Relaxed surfaces of Sr3In2O5Br2 (I4/mmm)

Miller indices refer to the conventional cell with roughly a = 4.2 Å, c = 24.6 Å. A slab's termination, or an adsorbate's site, needn't be the most stable one. Unless it was free, the lattice is the bulk crystal's, which may come from another functional.

A (001) slab (2 Br, 2 In, 5 O and 3 Sr atoms), relaxed in r2SCAN+rVV10 with the first 2 atoms held:
12
Lattice="4.1709 0 0 0 4.1709 0 0 0 25.6564" pbc="T T F"
O 0 0 12.828
Sr 2.085 2.085 12.828
Br 0 0 7.662
Sr 2.085 2.085 9.019
O 2.085 0 10.506
O 0 2.085 10.506
In 0 0 10.768
In 0 0 14.889
O 2.085 0 15.15
O 0 2.085 15.15
Sr 2.085 2.085 16.637
Br 0 0 17.994

A (001) slab (4 Br, 4 In, 10 O and 6 Sr atoms), relaxed in r2SCAN+rVV10 with the first 14 atoms held:
24
Lattice="4.1709 0 0 0 4.1709 0 0 0 38.1767" pbc="T T F"
O 0 0 12.828
Sr 2.085 2.085 12.828
In 0 0 14.886
O 2.085 0 15.157
O 0 2.085 15.157
Sr 2.085 2.085 16.657
Br 0 0 17.956
Br 2.085 2.085 20.22
Sr 0 0 21.519
O 2.085 0 23.02
O 0 2.085 23.02
In 2.085 2.085 23.291
Sr 0 0 25.349
O 2.085 2.085 25.349
Br 0 0 7.662
Sr 2.085 2.085 9.019
O 2.085 0 10.506
O 0 2.085 10.506
In 0 0 10.768
In 2.085 2.085 27.409
O 2.085 0 27.67
O 0 2.085 27.67
Sr 0 0 29.157
Br 2.085 2.085 30.515
